Relaxed structures from a DFT study of these cases:
- an O vacancy with added 2 F near the interface of SiO2 on Si(001) (model 2)
- an O vacancy near the interface of SiO2 on Si(001) (model 2)

They can include metastable forms and reference structures, such as a clean host or a free molecule. Learned potentials proposed many of the starting structures, and made any amorphous part.

A periodic cell (FH6O84Si167, charge -1), relaxed in HSE06:
258
Lattice="12.1738 0 0 0 12.1738 0 0.0833 -0.0539 29.9199" pbc="T T T"
H 12.14 8.153 0.067
Si 9.068 6.946 0.218
Si 7.043 10.739 0.564
Si 4.141 5.26 0.7
O 7.855 7.899 0.731
Si 0.966 0.366 0.779
O 8.651 5.549 0.922
Si 10.063 2.976 1.1
O 3.986 6.815 1.11
Si 11.174 7.734 1.095
H 3.546 1.227 1.206
Si 0.029 4.053 1.189
O 2.074 11.405 1.176
Si 4.933 1.761 1.255
Si 10.938 11.616 1.259
O 3.013 9.087 1.932
Si 7.33 8.844 1.976
Si 6.175 0.048 2.233
Si 8.759 4.578 2.234
Si 1.151 2.303 2.27
Si 4.759 3.759 2.396
Si 12.075 6.032 2.441
Si 3.584 7.646 2.449
Si 9.947 1.118 2.49
Si 11.018 9.635 2.474
Si 2.539 10.554 2.481
Si 6.763 4.27 3.546
Si 5.617 8.009 3.551
Si 9.058 9.182 3.635
Si 4.381 11.492 3.631
Si 7.955 0.65 3.65
Si 2.964 2.991 3.673
Si 1.812 6.653 3.693
Si 10.302 5.444 3.816
Si 0.654 10.207 3.84
Si 11.676 1.795 3.864
Si 6.154 6.119 4.911
Si 3.694 1.159 4.977
Si 7.334 2.472 4.995
Si 2.406 4.822 5.048
Si 9.664 7.336 5.043
Si 4.958 9.718 5.043
Si 8.515 10.986 5.03
Si 10.996 3.639 5.15
Si 0.067 12.095 5.131
Si 1.242 8.407 5.165
Si 5.506 1.826 6.347
Si 4.306 5.468 6.306
Si 1.912 0.555 6.417
Si 9.137 3.026 6.425
Si 7.883 6.695 6.41
Si 11.521 7.875 6.432
Si 3.117 9.082 6.407
Si 6.728 10.357 6.419
Si 10.357 11.533 6.408
Si 0.633 4.262 6.484
Si 6.113 0.011 7.74
Si 4.899 3.652 7.714
Si 3.695 7.26 7.744
Si 9.758 1.187 7.762
Si 1.267 2.39 7.767
Si 8.523 4.864 7.765
Si 12.158 6.079 7.817
Si 7.3 8.522 7.77
Si 10.957 9.718 7.779
Si 2.496 10.911 7.773
Si 7.938 0.581 9.109
Si 11.602 1.771 9.114
Si 3.083 3.031 9.11
Si 6.705 4.243 9.12
Si 1.847 6.708 9.118
Si 5.48 7.909 9.127
Si 9.127 9.115 9.123
Si 0.636 10.325 9.112
Si 4.306 11.566 9.115
Si 10.336 5.455 9.156
Si 2.456 4.868 10.45
Si 3.68 1.197 10.485
Si 7.303 2.384 10.461
Si 10.96 3.59 10.458
Si 6.115 6.093 10.469
Si 9.741 7.313 10.487
Si 1.238 8.529 10.503
Si 4.883 9.75 10.482
Si 8.541 10.942 10.484
Si 0.034 12.127 10.505
Si 9.132 2.953 11.804
Si 0.615 4.243 11.778
Si 4.287 5.48 11.806
Si 7.923 6.73 11.844
Si 6.706 10.366 11.831
Si 1.871 0.56 11.866
Si 5.496 1.785 11.857
Si 11.556 7.938 11.85
Si 3.057 9.184 11.857
Si 10.376 11.499 11.863
Si 1.258 2.435 13.127
Si 8.516 4.82 13.072
Si 12.133 6.063 13.114
Si 3.701 7.334 13.129
Si 9.721 1.129 13.202
Si 4.912 3.653 13.159
Si 7.359 8.602 13.207
Si 10.986 9.722 13.32
Si 2.44 10.941 13.339
Si 6.039 12.121 13.253
Si 11.608 1.79 14.438
Si 10.283 5.419 14.446
Si 1.81 6.734 14.356
Si 3.092 3.032 14.482
Si 6.753 4.266 14.499
Si 5.526 7.966 14.5
Si 7.877 0.51 14.582
Si 9.133 9.171 14.697
Si 4.273 11.495 14.742
Si 0.608 10.348 14.757
Si 2.552 4.979 15.664
Si 7.408 2.443 15.818
Si 10.979 3.595 15.763
Si 6.366 6.201 15.783
Si 9.409 7.109 15.841
Si 3.671 1.281 15.948
Si 1.163 8.34 15.947
Si 12.156 0.147 16.008
Si 4.86 9.566 16.114
Si 8.473 10.986 16.156
O 7.879 6.646 16.401
Si 0.62 4.487 16.928
Si 4.238 6.029 16.988
Si 11.486 7.289 17.101
Si 10.097 0.274 17.224
Si 5.578 1.994 17.167
Si 9.349 2.602 17.162
Si 1.798 0.926 17.337
Si 3.207 8.2 17.265
O 12.121 5.855 17.562
Si 6.723 9.986 17.565
O 5.327 3.344 18.033
O 6.067 0.863 18.212
H 2.167 11.98 18.236
Si 1.476 3.021 18.498
O 11.325 8.088 18.492
O 9.111 3.372 18.613
Si 4.293 4.413 18.668
O 2.964 8.445 18.867
O 2.914 3.623 18.995
Si 6.004 11.659 19.044
O 9.922 10.168 19.162
O 8.836 7.864 19.402
Si 7.288 8.419 19.358
Si 10.484 11.666 19.386
O 6.251 7.162 19.5
Si 10.252 8.646 19.54
O 4.521 11.535 19.672
O 0.511 2.968 19.791
O 12.05 11.729 19.823
O 4.912 4.946 20.057
Si 8.907 3.233 20.221
O 7.069 11.728 20.262
O 7.904 2.007 20.506
Si 2.945 8.323 20.49
O 9.641 0.091 20.628
Si 5.388 6.373 20.645
H 7.093 9.238 20.574
O 2.273 0 20.832
O 10.332 2.919 20.898
Si 8.126 0.496 21.03
O 8.266 4.529 20.953
O 4.059 7.239 20.978
O 1.449 7.963 20.974
O 10.979 8.641 20.962
Si 3.636 11.307 21.013
O 3.335 9.741 21.097
Si 11.906 2.781 21.186
Si 0.698 12.105 21.186
O 0.149 1.337 21.754
O 11.756 6.389 21.829
Si 12.205 7.937 21.758
O 6.332 6.012 21.916
O 0.119 3.868 22.29
Si 7.369 4.811 22.293
O 0.483 10.986 22.285
O 4.457 11.764 22.304
H 7.956 0.369 22.477
O 6.622 3.441 22.724
Si 12.024 5.296 22.971
O 0.068 8.65 23.209
O 8.274 5.23 23.571
Si 12.132 10.23 23.604
O 5.014 1.627 23.709
Si 4.551 0.086 23.838
O 1.163 5.757 23.758
F 2.756 10.071 23.825
O 10.575 10.684 23.785
O 10.816 5.305 24.023
Si 6.145 2.684 24.079
Si 9.431 4.807 24.635
O 5.68 11.438 24.642
O 3.181 0.063 24.684
O 7.354 1.891 24.816
O 9.56 3.199 24.8
O 0.749 10.639 24.946
O 8.134 10.647 24.868
O 5.499 6.399 25.007
O 6.225 8.903 25.016
O 5.537 3.798 25.059
O 3.199 5.119 25.086
Si 9.668 11.076 25.059
O 9.643 0.529 25.237
Si 1.626 5.376 25.244
Si 2.389 10.86 25.271
Si 6.638 10.412 25.403
Si 8.837 1.915 25.465
Si 4.718 5.085 25.538
O 0.876 3.998 25.691
H 2.967 1.53 25.865
Si 5.962 7.626 25.95
O 9.19 5.512 26.073
O 3.28 9.713 26.065
O 1.296 6.632 26.212
O 10.264 10.169 26.257
O 2.85 2.356 26.362
Si 1.361 2.834 26.732
O 7.336 7.259 26.727
O 2.07 11.685 26.765
O 0.38 1.534 26.893
O 6.569 10.546 27.035
O 8.736 2.185 27.054
O 4.747 5.131 27.149
O 4.832 7.908 27.062
Si 8.258 6.063 27.277
Si 3.683 8.991 27.418
O 11.995 8.466 27.512
Si 0.908 0.146 27.622
Si 1.073 7.403 27.617
Si 11.115 9.846 27.58
O 7.324 4.839 27.784
O 11.973 11.169 27.913
O 5.554 2.894 28.099
O 1.395 3.617 28.141
O 2.395 8.233 28.055
Si 5.798 4.482 28.166
O 5.423 0.265 28.359
Si 5.77 10.848 28.431
O 9.318 0.111 28.513
O 9.129 6.632 28.529
O 4.39 9.997 28.499
Si 8.867 1.662 28.559
O 0.858 6.195 28.705
O 9.995 9.737 28.786
O 1.316 0.644 29.137
Si 5.863 1.649 29.067
O 7.462 1.68 29.349
Si 1.343 4.737 29.273
O 9.845 2.615 29.423
O 5.499 5.085 29.629
Si 9.41 11.055 29.595
O 2.856 4.801 29.875
